Relaxed surfaces of Zn3Ni4Sb2O12 (C2/c)

Miller indices refer to the conventional cell with roughly a = 8.6 Å, b = 8.6 Å, c = 13.5 Å, beta = 107.4°. A slab's termination, or an adsorbate's site, needn't be the most stable one. Unless it was free, the lattice is the bulk crystal's, which may come from another functional.

A (001) slab (16 Ni, 48 O, 8 Sb and 12 Zn atoms), relaxed in r2SCAN+U:
84
Lattice="8.5421 0 0 0 8.5468 0 0 0 27.0139" pbc="T T F"
O 4.235 0.102 8.129
O 3.791 4.197 8.129
O 1.73 6.142 8.122
O 6.179 6.589 8.132
O 6.047 1.888 8.23
O 1.992 2.219 8.166
O 8.487 4.331 8.226
Zn 3.204 7.174 8.219
O 8.159 8.387 8.164
Ni 4.035 2.154 8.306
Ni 8.221 6.343 8.302
Sb 1.856 4.134 8.392
Sb 6.245 8.525 8.394
Zn 0.642 1.19 9.222
Zn 5.022 5.352 9.229
O 3.799 6.581 10.238
O 6.051 0.042 10.339
O 4.097 2.048 10.289
Ni 6.118 2.164 10.312
O 1.791 4.328 10.337
Ni 8.215 4.259 10.307
O 8.321 6.274 10.285
Ni 3.983 0.086 10.389
O 8.127 2.26 10.423
O 6.101 4.261 10.438
Ni 1.741 6.405 10.385
O 1.838 8.536 10.435
Zn 2.912 3.08 11.343
Zn 7.182 7.35 11.344
Sb 1.802 0.069 12.396
Ni 8.195 2.21 12.398
O 6.113 2.36 12.422
Sb 6.076 4.329 12.396
Ni 3.904 6.476 12.353
O 1.843 6.63 12.418
O 8.037 4.274 12.467
O 5.944 6.294 12.507
O 3.776 8.533 12.454
O 8.298 0.072 12.564
O 1.718 2.027 12.556
O 4.013 4.359 12.556
Zn 4.955 1.187 13.503
Zn 0.66 5.46 13.512
O 6.12 0.001 14.55
O 1.602 0.086 14.46
O 8.212 2.021 14.509
O 5.859 4.346 14.452
O 3.897 6.3 14.46
Sb 8.08 0.056 14.62
O 3.771 2.357 14.597
O 1.838 4.259 14.562
Sb 3.813 4.342 14.62
Ni 5.961 6.483 14.618
O 8.044 6.633 14.594
Ni 1.71 2.203 14.663
Zn 6.974 3.077 15.672
Zn 2.703 7.353 15.672
Ni 3.874 2.131 16.63
O 3.777 4.262 16.581
Ni 1.632 4.359 16.627
O 6.03 6.533 16.593
O 8.056 8.534 16.578
O 3.824 0.054 16.679
O 5.836 2 16.731
O 8.105 4.315 16.677
O 1.518 6.321 16.727
Ni 8.038 6.437 16.704
Ni 5.941 8.532 16.709
O 1.815 2.307 16.778
Zn 0.593 1.078 17.787
Zn 4.973 5.463 17.794
Sb 7.912 4.251 18.622
Sb 3.759 8.407 18.624
Ni 5.936 2.069 18.714
Ni 1.579 6.427 18.71
O 5.67 0.057 18.79
Zn 2.411 2.901 18.796
O 8.11 6.161 18.786
O 3.623 6.492 18.849
O 3.884 1.868 18.894
O 7.978 2.315 18.884
O 5.998 4.114 18.852
O 1.379 4.375 18.887
O 1.824 8.47 18.887

A (001) slab (8 Ni, 24 O, 4 Sb and 6 Zn atoms), relaxed in r2SCAN+U with the first 15 atoms held:
42
Lattice="6.0418 0 0 0.0033 6.0418 0 0 0 25.9038" pbc="T T F"
Zn 4.783 2.934 11.29
O 0.316 5.816 12.242
O 3.115 2.915 12.344
O 3.084 5.809 12.283
Ni 1.752 1.357 12.397
O 0.385 2.931 12.388
Sb 1.764 4.346 12.395
Zn 4.681 5.699 13.507
O 1.745 1.467 14.382
O 1.73 4.284 14.357
Ni 0.226 2.797 14.473
Ni 3.247 2.797 14.473
O 4.763 1.309 14.59
O 4.748 4.126 14.565
Zn 1.816 5.936 15.44
Zn 1.784 5.86 7.702
O 3.286 2.911 8.046
O 6.006 2.887 7.989
O 3.493 5.923 8.095
Ni 4.644 1.529 8.155
Ni 4.662 4.276 8.16
O 0.058 5.89 8.21
Zn 1.616 2.806 8.834
O 1.623 1.201 10.247
O 4.755 1.253 10.249
O 4.773 4.588 10.21
Ni 3.225 5.938 10.199
Sb 0.144 5.955 10.218
O 1.628 4.537 10.339
Sb 4.72 1.273 16.566
O 0.078 2.663 16.583
O 3.349 2.677 16.631
Ni 4.728 4.224 16.553
O 0.155 5.801 16.608
O 3.408 5.819 16.635
Zn 1.697 2.617 17.777
O 4.872 0.99 18.56
Sb 0.331 5.64 18.589
O 1.762 4.34 18.721
O 4.886 4.432 18.729
Ni 3.296 5.66 18.657
O 1.716 0.924 18.85

A (11-2) slab (24 Ni, 72 O, 12 Sb and 18 Zn atoms, net moment 1.5 μB), relaxed in r2SCAN+U with the first 47 atoms held:
126
Lattice="6.0418 0 0 2.8017 15.7608 0 0 0 28.8705" pbc="T T F"
Ni 2.896 7.051 11.914
Ni 6.043 1.78 11.968
Ni 5.951 12.27 12.021
Zn 6.012 8.949 12.633
Zn 2.94 14.094 12.644
Zn 3.142 3.497 12.682
O 4.715 2.602 13.25
O 7.314 13.23 13.249
O 0.137 0.188 13.325
O 1.49 2.572 13.251
O 3.033 5.427 13.25
O 5.927 5.358 13.26
O 1.567 7.896 13.266
O 4.335 7.859 13.284
O 2.921 10.47 13.275
O 5.944 10.731 13.28
O 4.584 13.205 13.288
O 3.021 0.029 13.354
Sb 1.552 1.006 14.434
Ni 4.605 1.002 14.425
Ni 6.045 3.56 14.408
Ni 1.444 6.118 14.392
Sb 4.497 6.114 14.382
Sb 2.887 8.848 14.382
Ni 4.425 11.441 14.408
Ni 7.446 11.441 14.408
Sb 5.963 14.033 14.435
O 5.912 6.932 15.492
O 3.028 7.091 15.463
O 4.266 9.676 15.529
O 2.906 12.15 15.537
O 5.929 12.411 15.541
O 4.515 15.022 15.533
O 3.015 1.693 15.566
O 6.163 1.762 15.556
O 1.334 4.519 15.567
O 4.559 4.548 15.566
O 7.578 9.651 15.567
O 7.283 14.985 15.551
Zn 2.906 3.623 16.135
Zn 5.91 8.787 16.173
Zn 2.838 13.932 16.184
Ni 6.047 5.34 16.849
Ni 2.899 10.611 16.795
Ni 3.153 0.069 16.903
Zn 6.184 1.893 17.525
Zn 6.016 12.51 17.514
Ni 5.936 8.652 7.298
Zn 3.187 0.001 8.243
Zn 6.029 5.269 8.206
O 5.936 7.134 8.313
O 4.614 9.63 8.31
O 7.258 9.666 8.279
Zn 2.921 10.504 8.293
O 3.027 1.86 8.445
O 1.564 4.332 8.426
O 5.95 1.717 8.498
O 4.401 4.33 8.465
O 2.92 6.944 8.476
O 2.939 12.339 8.51
O 4.337 14.855 8.45
O 7.57 14.866 8.519
O 5.84 12.223 8.555
Ni 0.024 0.019 9.53
Sb 4.509 2.547 9.474
Ni 1.454 2.565 9.486
Sb 2.91 5.271 9.455
Ni 1.427 7.832 9.545
Ni 4.396 7.841 9.545
Sb 4.358 13.247 9.488
Ni 7.429 13.213 9.538
Sb 5.946 10.525 9.581
O 3.046 3.552 10.597
O 2.904 8.636 10.642
O 5.928 8.851 10.612
O 1.306 0.908 10.688
O 4.564 0.975 10.736
O 5.917 3.366 10.652
O 1.535 6.105 10.696
O 4.283 6.135 10.674
O 4.504 11.423 10.679
O 7.314 11.391 10.684
O 5.813 13.86 10.718
O 2.945 13.983 10.676
Zn 2.922 0.04 11.241
Zn 5.917 5.198 11.302
Zn 2.866 10.4 11.336
Zn 3.125 6.977 17.486
O 4.521 1.002 18.142
O 1.496 6.134 18.13
O 4.706 6.187 18.138
O 3.029 8.957 18.129
O 1.775 0.976 18.173
O 6.179 3.743 18.178
O 5.931 8.935 18.187
O 4.383 11.441 18.195
O 7.588 11.468 18.178
O 2.933 14.021 18.212
O 5.956 14.25 18.213
O 3.005 3.564 18.253
Ni 4.613 4.537 19.34
Ni 6.079 7.062 19.264
Sb 4.464 9.675 19.257
Ni 7.504 9.695 19.255
Sb 2.901 12.393 19.281
Ni 4.462 15.036 19.311
Ni 7.433 15.047 19.309
Sb 3.155 1.833 19.384
Sb 1.537 4.529 19.368
O 3.019 10.642 20.269
O 3.139 0.171 20.377
O 1.655 2.768 20.383
O 4.511 2.772 20.404
O 3.034 5.233 20.412
O 6.165 5.374 20.369
O 7.458 8.108 20.489
O 4.549 8.159 20.545
O 5.894 10.472 20.475
O 4.241 13.225 20.548
O 2.924 15.689 20.513
Zn 6.072 1.789 20.623
Zn 2.957 7.052 20.585
Zn 5.935 12.406 20.628
O 7.643 13.194 20.59
Ni 6.098 8.807 21.54
Ni 2.93 14.221 21.665

A (100) slab (24 Ni, 72 O, 12 Sb and 18 Zn atoms), relaxed in r2SCAN+U with the first 48 atoms held:
126
Lattice="8.5468 0 0 0 13.3336 0 0 0 26.0587" pbc="T T F"
Ni 6.348 0.895 10.709
Ni 2.198 7.562 10.709
O 8.486 0.717 10.761
O 0.061 7.384 10.761
O 6.275 2.816 11.219
O 2.271 9.482 11.219
Ni 4.273 2.867 11.362
Zn 5.457 6.201 11.362
Ni 4.273 9.534 11.362
Zn 3.09 12.868 11.362
O 2.271 2.919 11.505
O 6.275 9.586 11.505
Ni 2.198 4.839 12.014
O 0.061 5.017 11.963
Ni 6.348 11.506 12.014
O 8.486 11.684 11.963
O 4.264 4.848 12.162
O 4.283 11.515 12.162
O 6.533 0.174 12.647
Zn 7.339 3.482 12.641
O 2.014 6.841 12.647
Zn 1.208 10.149 12.641
O 1.929 0.237 12.799
Sb 8.501 0.251 12.777
Sb 0.046 6.918 12.777
O 6.618 6.904 12.799
O 0.021 2.12 13.378
Ni 2.137 2.234 13.401
O 4.252 2.349 13.425
O 8.526 8.786 13.378
Ni 6.41 8.901 13.401
O 4.295 9.015 13.425
O 2.344 4.231 14.004
Sb 4.32 4.217 14.026
Sb 4.227 10.884 14.026
O 6.202 10.898 14.004
Zn 5.481 0.986 14.162
O 6.288 4.294 14.156
Zn 3.066 7.653 14.162
O 2.259 10.961 14.156
O 8.537 6.287 14.641
O 0.01 12.954 14.641
O 4.334 6.118 14.84
Ni 6.472 6.296 14.788
O 4.212 12.785 14.84
Ni 2.075 12.963 14.788
O 2.002 1.549 15.298
O 6.545 8.216 15.298
O 1.935 4.854 7.052
O 6.612 11.521 7.051
Ni 0.068 4.345 7.339
Ni 8.479 11.013 7.338
O 6.729 4.241 7.397
O 1.818 10.908 7.397
Zn 1.763 6.651 7.597
Zn 6.784 13.318 7.597
O 4.403 6.289 7.936
O 4.144 12.956 7.935
Ni 6.418 6.07 7.976
Ni 2.129 12.737 7.976
O 8.456 6.244 8.164
O 0.091 12.911 8.164
Zn 3.256 4.658 8.397
Zn 5.29 11.324 8.396
O 2.245 1.438 8.52
O 6.302 8.104 8.52
O 6.119 1.467 8.571
O 2.428 8.134 8.571
Sb 4.146 1.371 8.767
Sb 4.401 8.037 8.767
O 4.32 3.299 9.198
Ni 6.442 3.466 9.216
O 4.227 9.966 9.197
Ni 2.105 10.133 9.216
O 0.03 3.627 9.313
O 8.517 10.294 9.312
Sb 0.03 5.483 9.973
O 6.6 5.461 9.953
O 1.947 12.128 9.953
Sb 8.517 12.149 9.973
Zn 1.23 2.242 10.051
O 2.003 5.586 10.06
Zn 7.317 8.909 10.05
O 6.544 12.252 10.06
O 4.292 0.899 10.643
O 4.255 7.566 10.643
Ni 0.019 1.608 15.401
Zn 1.21 4.943 15.401
Ni 8.528 8.275 15.401
Zn 7.337 11.61 15.401
O 6.591 1.679 15.522
O 1.956 8.346 15.522
O 4.33 3.777 16.04
O 4.217 10.444 16.04
Ni 6.449 3.572 16.097
Ni 2.097 10.238 16.097
O 0 3.58 16.16
O -0.001 10.247 16.16
Zn 3.114 2.208 16.709
O 6.293 5.571 16.735
Zn 5.433 8.875 16.709
O 2.253 12.237 16.735
O 2.273 5.683 16.882
Sb 4.31 5.688 16.946
O 6.274 12.35 16.882
Sb 4.237 12.355 16.946
O 4.391 0.91 17.317
O 4.155 7.577 17.317
Ni 6.392 1.024 17.355
Ni 2.154 7.691 17.355
O 8.477 1.013 17.565
O 0.069 7.68 17.564
Zn 7.742 6.025 17.888
Zn 0.804 12.692 17.888
Sb 0.063 2.966 18.012
Sb 8.483 9.633 18.012
O 6.697 2.876 18.084
O 1.85 9.543 18.084
O 1.975 2.849 18.251
O 6.572 9.516 18.252
Ni 2.248 4.742 18.683
O 4.101 5.024 18.713
Ni 6.299 11.409 18.683
O 4.445 11.69 18.712
O 0.245 4.751 18.853
O 8.302 11.418 18.853
